Relaxed structures from a DFT study of IrO(EtCp) adsorbed on Ir(111)

They can include metastable forms and reference structures, such as a clean host or a free molecule. Learned potentials proposed many of the starting structures, and made any amorphous part.

A slab (C7H9Ir97O), relaxed in rev-vdW-DF2 with the first 64 atoms held:
114
Lattice="10.9144 0 0 -5.4572 9.4522 0 0 0 30" pbc="T T F"
Ir 1.364 0.788 6
Ir 4.093 0.788 6
Ir 6.822 0.788 6
Ir 9.55 0.788 6
Ir 0 3.151 6
Ir 2.729 3.151 6
Ir 5.457 3.151 6
Ir 8.186 3.151 6
Ir -1.364 5.514 6
Ir 1.364 5.514 6
Ir 4.093 5.514 6
Ir 6.822 5.514 6
Ir -2.729 7.877 6
Ir 0 7.877 6
Ir 2.729 7.877 6
Ir 5.457 7.877 6
Ir 0 0 8.228
Ir 2.729 0 8.228
Ir 5.457 0 8.228
Ir 8.186 0 8.228
Ir -1.364 2.363 8.228
Ir 1.364 2.363 8.228
Ir 4.093 2.363 8.228
Ir 6.822 2.363 8.228
Ir -2.729 4.726 8.228
Ir 0 4.726 8.228
Ir 2.729 4.726 8.228
Ir 5.457 4.726 8.228
Ir -4.093 7.089 8.228
Ir -1.364 7.089 8.228
Ir 1.364 7.089 8.228
Ir 4.093 7.089 8.228
Ir 0 1.575 10.456
Ir 2.729 1.575 10.456
Ir 5.457 1.575 10.456
Ir 8.186 1.575 10.456
Ir -1.364 3.938 10.456
Ir 1.364 3.938 10.456
Ir 4.093 3.938 10.456
Ir 6.822 3.938 10.456
Ir -2.729 6.301 10.456
Ir 0 6.301 10.456
Ir 2.729 6.301 10.456
Ir 5.457 6.301 10.456
Ir -4.093 8.665 10.456
Ir -1.364 8.665 10.456
Ir 1.364 8.665 10.456
Ir 4.093 8.665 10.456
Ir 1.364 0.788 12.684
Ir 4.093 0.788 12.684
Ir 6.822 0.788 12.684
Ir 9.55 0.788 12.684
Ir 0 3.151 12.684
Ir 2.729 3.151 12.684
Ir 5.457 3.151 12.684
Ir 8.186 3.151 12.684
Ir -1.364 5.514 12.684
Ir 1.364 5.514 12.684
Ir 4.093 5.514 12.684
Ir 6.822 5.514 12.684
Ir -2.729 7.877 12.684
Ir 0 7.877 12.684
Ir 2.729 7.877 12.684
Ir 5.457 7.877 12.684
Ir 0.008 0.026 14.94
Ir 2.733 0.013 14.914
Ir -1.36 2.359 14.89
Ir 1.359 2.369 14.902
Ir 4.085 2.359 14.907
Ir 6.824 2.362 14.898
Ir -2.696 4.707 14.937
Ir 0.005 4.713 14.917
Ir 2.742 4.72 14.889
Ir 5.467 4.724 14.889
Ir -4.08 7.09 14.902
Ir -1.358 7.086 14.902
Ir 1.371 7.087 14.892
Ir 4.106 7.087 14.891
Ir 0.002 9.449 14.897
Ir 2.736 9.445 14.893
Ir 8.133 1.539 17.057
Ir 2.757 1.569 17.125
Ir 5.456 1.569 17.081
Ir 4.142 3.947 17.069
Ir 6.825 3.932 17.084
Ir 1.417 4.016 17.104
Ir -2.702 6.283 17.088
Ir 0.019 6.319 17.081
Ir 2.751 6.302 17.078
Ir 5.474 6.292 17.083
Ir -4.073 8.629 17.081
Ir 1.371 8.648 17.085
Ir 4.093 8.633 17.078
Ir -1.353 8.653 17.087
Ir -0.044 1.495 17.208
Ir -1.342 3.927 17.169
O -0.632 2.733 18.746
Ir 1.337 2.497 19.209
H 3.921 1.232 19.943
H -3.357 8.633 19.981
H 5.058 9.076 20.174
H 3.647 3.908 20.258
C 3.063 1.734 20.385
C 2.923 3.153 20.557
C 1.888 1.074 20.906
H 5.548 7.547 20.928
C -3.806 9.05 20.902
C 5.642 8.639 21
C 1.642 3.391 21.171
C 1.014 2.107 21.376
H 1.228 4.362 21.428
H -3.23 8.61 21.738
H 0.011 1.953 21.768
H 5.189 8.956 21.952

A slab (C7H9Ir97O), relaxed in rev-vdW-DF2 with the first 64 atoms held:
114
Lattice="10.9144 0 0 -5.4572 9.4522 0 0 0 30" pbc="T T F"
Ir 1.364 0.788 6
Ir 4.093 0.788 6
Ir 6.822 0.788 6
Ir 9.55 0.788 6
Ir 0 3.151 6
Ir 2.729 3.151 6
Ir 5.457 3.151 6
Ir 8.186 3.151 6
Ir -1.364 5.514 6
Ir 1.364 5.514 6
Ir 4.093 5.514 6
Ir 6.822 5.514 6
Ir -2.729 7.877 6
Ir 0 7.877 6
Ir 2.729 7.877 6
Ir 5.457 7.877 6
Ir 0 0 8.228
Ir 2.729 0 8.228
Ir 5.457 0 8.228
Ir 8.186 0 8.228
Ir -1.364 2.363 8.228
Ir 1.364 2.363 8.228
Ir 4.093 2.363 8.228
Ir 6.822 2.363 8.228
Ir -2.729 4.726 8.228
Ir 0 4.726 8.228
Ir 2.729 4.726 8.228
Ir 5.457 4.726 8.228
Ir -4.093 7.089 8.228
Ir -1.364 7.089 8.228
Ir 1.364 7.089 8.228
Ir 4.093 7.089 8.228
Ir 0 1.575 10.456
Ir 2.729 1.575 10.456
Ir 5.457 1.575 10.456
Ir 8.186 1.575 10.456
Ir -1.364 3.938 10.456
Ir 1.364 3.938 10.456
Ir 4.093 3.938 10.456
Ir 6.822 3.938 10.456
Ir -2.729 6.301 10.456
Ir 0 6.301 10.456
Ir 2.729 6.301 10.456
Ir 5.457 6.301 10.456
Ir -4.093 8.665 10.456
Ir -1.364 8.665 10.456
Ir 1.364 8.665 10.456
Ir 4.093 8.665 10.456
Ir 1.364 0.788 12.684
Ir 4.093 0.788 12.684
Ir 6.822 0.788 12.684
Ir 9.55 0.788 12.684
Ir 0 3.151 12.684
Ir 2.729 3.151 12.684
Ir 5.457 3.151 12.684
Ir 8.186 3.151 12.684
Ir -1.364 5.514 12.684
Ir 1.364 5.514 12.684
Ir 4.093 5.514 12.684
Ir 6.822 5.514 12.684
Ir -2.729 7.877 12.684
Ir 0 7.877 12.684
Ir 2.729 7.877 12.684
Ir 5.457 7.877 12.684
Ir 5.462 0.004 14.911
Ir 8.192 0.001 14.908
Ir -1.361 2.365 14.882
Ir 1.368 2.359 14.896
Ir 4.095 2.367 14.88
Ir 6.825 2.357 14.914
Ir 0 4.726 14.893
Ir 2.736 4.726 14.895
Ir 5.484 4.7 14.936
Ir 8.166 4.699 14.939
Ir -1.362 7.078 14.901
Ir 1.369 7.108 14.925
Ir 4.098 7.078 14.903
Ir 6.825 7.074 14.9
Ir -5.45 9.445 14.893
Ir -2.726 9.444 14.893
Ir 5.383 1.535 17.102
Ir 8.283 1.52 17.101
Ir 0.018 1.566 17.074
Ir 2.733 1.557 17.074
Ir -1.317 3.926 17.073
Ir 1.376 3.927 17.081
Ir 4.069 3.927 17.074
Ir -2.717 6.292 17.087
Ir 0.01 6.287 17.082
Ir 2.738 6.284 17.083
Ir 5.468 6.292 17.09
Ir -4.075 8.647 17.082
Ir -1.379 8.626 17.089
Ir 4.136 8.623 17.087
Ir 1.378 8.683 17.129
Ir 6.833 3.905 17.226
O 6.849 3.265 19.04
Ir 6.829 1.304 19.235
H 4.13 8.622 19.657
H 1.485 7.76 19.782
H -0.676 1.601 20.043
C 1.417 8.738 20.255
H -0.804 9.108 20.322
H 0.535 0.453 20.645
C 3.972 9.125 20.636
C 0.201 9.435 20.58
C 7.991 0.067 20.733
C 10.424 0.817 20.795
C 6.008 1.177 21.292
C 7.443 1.234 21.371
H 4.16 8.342 21.394
H 5.314 1.928 21.66
H -0.547 1.274 21.794
H 8.021 2.042 21.813

A slab (C7H9Ir97O), relaxed in rev-vdW-DF2 with the first 64 atoms held:
114
Lattice="10.9144 0 0 -5.4572 9.4522 0 0 0 30" pbc="T T F"
Ir 1.364 0.788 6
Ir 4.093 0.788 6
Ir 6.822 0.788 6
Ir 9.55 0.788 6
Ir 0 3.151 6
Ir 2.729 3.151 6
Ir 5.457 3.151 6
Ir 8.186 3.151 6
Ir -1.364 5.514 6
Ir 1.364 5.514 6
Ir 4.093 5.514 6
Ir 6.822 5.514 6
Ir -2.729 7.877 6
Ir 0 7.877 6
Ir 2.729 7.877 6
Ir 5.457 7.877 6
Ir 0 0 8.228
Ir 2.729 0 8.228
Ir 5.457 0 8.228
Ir 8.186 0 8.228
Ir -1.364 2.363 8.228
Ir 1.364 2.363 8.228
Ir 4.093 2.363 8.228
Ir 6.822 2.363 8.228
Ir -2.729 4.726 8.228
Ir 0 4.726 8.228
Ir 2.729 4.726 8.228
Ir 5.457 4.726 8.228
Ir -4.093 7.089 8.228
Ir -1.364 7.089 8.228
Ir 1.364 7.089 8.228
Ir 4.093 7.089 8.228
Ir 0 1.575 10.456
Ir 2.729 1.575 10.456
Ir 5.457 1.575 10.456
Ir 8.186 1.575 10.456
Ir -1.364 3.938 10.456
Ir 1.364 3.938 10.456
Ir 4.093 3.938 10.456
Ir 6.822 3.938 10.456
Ir -2.729 6.301 10.456
Ir 0 6.301 10.456
Ir 2.729 6.301 10.456
Ir 5.457 6.301 10.456
Ir -4.093 8.665 10.456
Ir -1.364 8.665 10.456
Ir 1.364 8.665 10.456
Ir 4.093 8.665 10.456
Ir 1.364 0.788 12.684
Ir 4.093 0.788 12.684
Ir 6.822 0.788 12.684
Ir 9.55 0.788 12.684
Ir 0 3.151 12.684
Ir 2.729 3.151 12.684
Ir 5.457 3.151 12.684
Ir 8.186 3.151 12.684
Ir -1.364 5.514 12.684
Ir 1.364 5.514 12.684
Ir 4.093 5.514 12.684
Ir 6.822 5.514 12.684
Ir -2.729 7.877 12.684
Ir 0 7.877 12.684
Ir 2.729 7.877 12.684
Ir 5.457 7.877 12.684
Ir 0.007 0 14.893
Ir 2.732 0.001 14.89
Ir 5.462 0.006 14.896
Ir 8.184 0.002 14.907
Ir 4.119 2.349 14.937
Ir 6.829 2.348 14.904
Ir -1.357 2.366 14.883
Ir 1.374 2.372 14.894
Ir 0.005 4.73 14.887
Ir 2.739 4.732 14.904
Ir 5.47 4.714 14.913
Ir 8.183 4.713 14.913
Ir -1.36 7.088 14.898
Ir 1.37 7.125 14.933
Ir 4.098 7.089 14.903
Ir 6.824 7.083 14.895
Ir 0.031 1.575 17.078
Ir 2.707 1.572 17.082
Ir 8.304 1.551 17.1
Ir 1.371 3.945 17.082
Ir 6.839 3.942 17.123
Ir -1.321 3.951 17.07
Ir 4.082 3.951 17.084
Ir -2.723 6.282 17.082
Ir 0.009 6.294 17.08
Ir 2.731 6.316 17.086
Ir 5.468 6.296 17.085
Ir -1.412 8.627 17.059
Ir -4.088 8.652 17.081
Ir 4.131 8.652 17.086
Ir 5.373 1.566 17.22
Ir 1.382 8.668 17.162
O 6.161 0.432 18.736
Ir 6.979 2.249 19.203
H 3.945 4.184 19.679
H -1.786 4.011 20.02
H 6.618 5.011 20.155
C 8.261 3.499 20.433
C 6.922 4.031 20.514
C 3.895 4.325 20.774
C 8.239 2.172 20.993
H 2.831 4.35 21.05
H 4.328 5.31 21.002
H 9.084 1.493 21.067
C 6.069 3.062 21.157
H 4.119 2.233 21.299
C 6.887 1.913 21.409
C 4.618 3.196 21.501
H 6.521 0.967 21.803
H 4.547 3.35 22.594

A slab (C7H9Ir97O), relaxed in rev-vdW-DF2 with the first 64 atoms held:
114
Lattice="10.9144 0 0 -5.4572 9.4522 0 0 0 30" pbc="T T F"
Ir 1.364 0.788 6
Ir 4.093 0.788 6
Ir 6.822 0.788 6
Ir 9.55 0.788 6
Ir 0 3.151 6
Ir 2.729 3.151 6
Ir 5.457 3.151 6
Ir 8.186 3.151 6
Ir -1.364 5.514 6
Ir 1.364 5.514 6
Ir 4.093 5.514 6
Ir 6.822 5.514 6
Ir -2.729 7.877 6
Ir 0 7.877 6
Ir 2.729 7.877 6
Ir 5.457 7.877 6
Ir 0 0 8.228
Ir 2.729 0 8.228
Ir 5.457 0 8.228
Ir 8.186 0 8.228
Ir -1.364 2.363 8.228
Ir 1.364 2.363 8.228
Ir 4.093 2.363 8.228
Ir 6.822 2.363 8.228
Ir -2.729 4.726 8.228
Ir 0 4.726 8.228
Ir 2.729 4.726 8.228
Ir 5.457 4.726 8.228
Ir -4.093 7.089 8.228
Ir -1.364 7.089 8.228
Ir 1.364 7.089 8.228
Ir 4.093 7.089 8.228
Ir 0 1.575 10.456
Ir 2.729 1.575 10.456
Ir 5.457 1.575 10.456
Ir 8.186 1.575 10.456
Ir -1.364 3.938 10.456
Ir 1.364 3.938 10.456
Ir 4.093 3.938 10.456
Ir 6.822 3.938 10.456
Ir -2.729 6.301 10.456
Ir 0 6.301 10.456
Ir 2.729 6.301 10.456
Ir 5.457 6.301 10.456
Ir -4.093 8.665 10.456
Ir -1.364 8.665 10.456
Ir 1.364 8.665 10.456
Ir 4.093 8.665 10.456
Ir 1.364 0.788 12.684
Ir 4.093 0.788 12.684
Ir 6.822 0.788 12.684
Ir 9.55 0.788 12.684
Ir 0 3.151 12.684
Ir 2.729 3.151 12.684
Ir 5.457 3.151 12.684
Ir 8.186 3.151 12.684
Ir -1.364 5.514 12.684
Ir 1.364 5.514 12.684
Ir 4.093 5.514 12.684
Ir 6.822 5.514 12.684
Ir -2.729 7.877 12.684
Ir 0 7.877 12.684
Ir 2.729 7.877 12.684
Ir 5.457 7.877 12.684
Ir 0 0.002 14.892
Ir 2.733 0 14.896
Ir 5.466 0.002 14.893
Ir 8.197 0.004 14.9
Ir -1.35 2.395 14.939
Ir 1.364 2.36 14.882
Ir 4.102 2.361 14.893
Ir 6.837 2.368 14.9
Ir -2.694 4.716 14.937
Ir 0.007 4.725 14.914
Ir 2.732 4.721 14.907
Ir 5.469 4.727 14.904
Ir -4.09 7.083 14.895
Ir -1.368 7.086 14.88
Ir 1.362 7.083 14.911
Ir 4.078 7.076 14.925
Ir 0.035 1.541 17.073
Ir 2.749 1.565 17.076
Ir 5.479 1.572 17.082
Ir 8.2 1.572 17.086
Ir 1.462 3.879 17.102
Ir 4.15 3.921 17.086
Ir 6.833 3.935 17.091
Ir -2.731 6.328 17.074
Ir 2.718 6.283 17.129
Ir 5.476 6.301 17.084
Ir 0.001 6.384 17.1
Ir -4.077 8.661 17.081
Ir -1.348 8.668 17.072
Ir 1.392 8.696 17.09
Ir 4.113 8.665 17.081
Ir -1.329 3.946 17.227
O -0.779 4.277 19.041
Ir 0.933 5.235 19.235
H 1.383 8.692 19.637
H 3.464 6.845 19.778
H -1.043 8.042 20.045
H 3.45 4.19 20.328
C 2.653 6.296 20.252
H 4.806 0.218 20.635
C 2.661 4.896 20.581
C 1.035 8.312 20.622
C 1.416 6.87 20.728
C -0.452 8.6 20.789
C 1.452 4.601 21.294
C 0.683 5.814 21.37
H 1.625 8.875 21.37
H 1.152 3.625 21.668
H -0.307 5.909 21.81
H -0.813 8.329 21.794

A slab (C7H9Ir97O), relaxed in rev-vdW-DF2 with the first 64 atoms held:
114
Lattice="10.9144 0 0 -5.4572 9.4522 0 0 0 30" pbc="T T F"
Ir 1.364 0.788 6
Ir 4.093 0.788 6
Ir 6.822 0.788 6
Ir 9.55 0.788 6
Ir 0 3.151 6
Ir 2.729 3.151 6
Ir 5.457 3.151 6
Ir 8.186 3.151 6
Ir -1.364 5.514 6
Ir 1.364 5.514 6
Ir 4.093 5.514 6
Ir 6.822 5.514 6
Ir -2.729 7.877 6
Ir 0 7.877 6
Ir 2.729 7.877 6
Ir 5.457 7.877 6
Ir 0 0 8.228
Ir 2.729 0 8.228
Ir 5.457 0 8.228
Ir 8.186 0 8.228
Ir -1.364 2.363 8.228
Ir 1.364 2.363 8.228
Ir 4.093 2.363 8.228
Ir 6.822 2.363 8.228
Ir -2.729 4.726 8.228
Ir 0 4.726 8.228
Ir 2.729 4.726 8.228
Ir 5.457 4.726 8.228
Ir -4.093 7.089 8.228
Ir -1.364 7.089 8.228
Ir 1.364 7.089 8.228
Ir 4.093 7.089 8.228
Ir 0 1.575 10.456
Ir 2.729 1.575 10.456
Ir 5.457 1.575 10.456
Ir 8.186 1.575 10.456
Ir -1.364 3.938 10.456
Ir 1.364 3.938 10.456
Ir 4.093 3.938 10.456
Ir 6.822 3.938 10.456
Ir -2.729 6.301 10.456
Ir 0 6.301 10.456
Ir 2.729 6.301 10.456
Ir 5.457 6.301 10.456
Ir -4.093 8.665 10.456
Ir -1.364 8.665 10.456
Ir 1.364 8.665 10.456
Ir 4.093 8.665 10.456
Ir 1.364 0.788 12.684
Ir 4.093 0.788 12.684
Ir 6.822 0.788 12.684
Ir 9.55 0.788 12.684
Ir 0 3.151 12.684
Ir 2.729 3.151 12.684
Ir 5.457 3.151 12.684
Ir 8.186 3.151 12.684
Ir -1.364 5.514 12.684
Ir 1.364 5.514 12.684
Ir 4.093 5.514 12.684
Ir 6.822 5.514 12.684
Ir -2.729 7.877 12.684
Ir 0 7.877 12.684
Ir 2.729 7.877 12.684
Ir 5.457 7.877 12.684
Ir -0.001 0.002 14.892
Ir 8.176 0.004 14.893
Ir -1.371 2.381 14.909
Ir 1.364 2.362 14.901
Ir 4.091 2.353 14.899
Ir 6.817 2.365 14.905
Ir -2.723 4.746 14.938
Ir 0.003 4.73 14.908
Ir 2.732 4.724 14.893
Ir 5.461 4.727 14.899
Ir -4.086 7.086 14.897
Ir -1.356 7.08 14.896
Ir 1.371 7.092 14.881
Ir 4.091 7.092 14.895
Ir -2.717 9.438 14.913
Ir -0.017 9.433 14.938
Ir -0.009 1.576 17.077
Ir 2.732 1.573 17.09
Ir 5.451 1.556 17.089
Ir 8.181 1.569 17.081
Ir -1.337 3.925 17.125
Ir 1.408 3.904 17.084
Ir 4.11 3.924 17.083
Ir 6.805 3.925 17.086
Ir 0.08 6.254 17.117
Ir 2.742 6.299 17.077
Ir 5.434 6.295 17.079
Ir -4.152 8.694 17.054
Ir 1.382 8.653 17.081
Ir 4.084 8.666 17.08
Ir -2.774 6.305 17.188
Ir -1.338 8.636 17.167
O -2.096 7.466 18.739
Ir -1.301 5.642 19.244
H 1.761 4.022 19.723
H 2.075 6.542 19.924
H -0.734 2.818 19.964
C -0.934 3.789 20.41
H 7.731 3.803 20.582
H 3.438 5.619 20.59
C 1.546 4.566 20.665
C 2.371 5.846 20.726
C -2.234 4.302 20.762
C 0.067 4.761 20.77
C -2.05 5.601 21.324
C -0.636 5.896 21.316
H 1.848 3.877 21.476
H -2.841 6.275 21.643
H 2.255 6.362 21.692
H -0.174 6.816 21.664

A slab (C7H9Ir97O), relaxed in rev-vdW-DF2 with the first 64 atoms held:
114
Lattice="10.9144 0 0 -5.4572 9.4522 0 0 0 30" pbc="T T F"
Ir 1.364 0.788 6
Ir 4.093 0.788 6
Ir 6.822 0.788 6
Ir 9.55 0.788 6
Ir 0 3.151 6
Ir 2.729 3.151 6
Ir 5.457 3.151 6
Ir 8.186 3.151 6
Ir -1.364 5.514 6
Ir 1.364 5.514 6
Ir 4.093 5.514 6
Ir 6.822 5.514 6
Ir -2.729 7.877 6
Ir 0 7.877 6
Ir 2.729 7.877 6
Ir 5.457 7.877 6
Ir 0 0 8.228
Ir 2.729 0 8.228
Ir 5.457 0 8.228
Ir 8.186 0 8.228
Ir -1.364 2.363 8.228
Ir 1.364 2.363 8.228
Ir 4.093 2.363 8.228
Ir 6.822 2.363 8.228
Ir -2.729 4.726 8.228
Ir 0 4.726 8.228
Ir 2.729 4.726 8.228
Ir 5.457 4.726 8.228
Ir -4.093 7.089 8.228
Ir -1.364 7.089 8.228
Ir 1.364 7.089 8.228
Ir 4.093 7.089 8.228
Ir 0 1.575 10.456
Ir 2.729 1.575 10.456
Ir 5.457 1.575 10.456
Ir 8.186 1.575 10.456
Ir -1.364 3.938 10.456
Ir 1.364 3.938 10.456
Ir 4.093 3.938 10.456
Ir 6.822 3.938 10.456
Ir -2.729 6.301 10.456
Ir 0 6.301 10.456
Ir 2.729 6.301 10.456
Ir 5.457 6.301 10.456
Ir -4.093 8.665 10.456
Ir -1.364 8.665 10.456
Ir 1.364 8.665 10.456
Ir 4.093 8.665 10.456
Ir 1.364 0.788 12.684
Ir 4.093 0.788 12.684
Ir 6.822 0.788 12.684
Ir 9.55 0.788 12.684
Ir 0 3.151 12.684
Ir 2.729 3.151 12.684
Ir 5.457 3.151 12.684
Ir 8.186 3.151 12.684
Ir -1.364 5.514 12.684
Ir 1.364 5.514 12.684
Ir 4.093 5.514 12.684
Ir 6.822 5.514 12.684
Ir -2.729 7.877 12.684
Ir 0 7.877 12.684
Ir 2.729 7.877 12.684
Ir 5.457 7.877 12.684
Ir 2.738 0.001 14.891
Ir 5.475 0.028 14.93
Ir 8.182 0.018 14.906
Ir 10.905 0.002 14.895
Ir 6.829 2.347 14.938
Ir 9.536 2.346 14.909
Ir 1.366 2.359 14.892
Ir 4.11 2.352 14.905
Ir -0.003 4.722 14.89
Ir 2.748 4.73 14.908
Ir 5.471 4.71 14.91
Ir 8.182 4.705 14.903
Ir -1.36 7.084 14.888
Ir 1.375 7.112 14.908
Ir 4.097 7.11 14.919
Ir 6.825 7.081 14.888
Ir 0.04 1.579 17.074
Ir 2.712 1.56 17.071
Ir -1.324 3.943 17.061
Ir 1.37 3.937 17.076
Ir 4.071 3.942 17.064
Ir 6.857 3.945 17.144
Ir -2.718 6.301 17.073
Ir -0.004 6.273 17.076
Ir 2.741 6.273 17.082
Ir 5.485 6.293 17.078
Ir -1.381 8.638 17.065
Ir 1.282 8.607 17.107
Ir 4.177 8.639 17.137
Ir -4.08 8.655 17.071
Ir 8.24 1.593 17.24
Ir 5.42 1.557 17.29
Ir 2.687 8.745 19.13
C 5.526 2.637 19.227
C 6.835 3.361 19.19
C 7.862 2.245 19.261
C 5.722 1.226 19.423
H 4.608 3.16 19.522
H 8.815 2.512 19.734
H 4.95 0.576 19.839
C 7.174 1.014 19.791
H 7.956 5.029 19.963
H 6.206 5.27 19.963
C 6.995 4.525 20.163
O 2.827 7.666 20.471
H 7.284 0.876 20.889
C 6.931 4.076 21.63
H 7.738 3.368 21.872
H 5.97 3.591 21.86
H 7.035 4.942 22.297
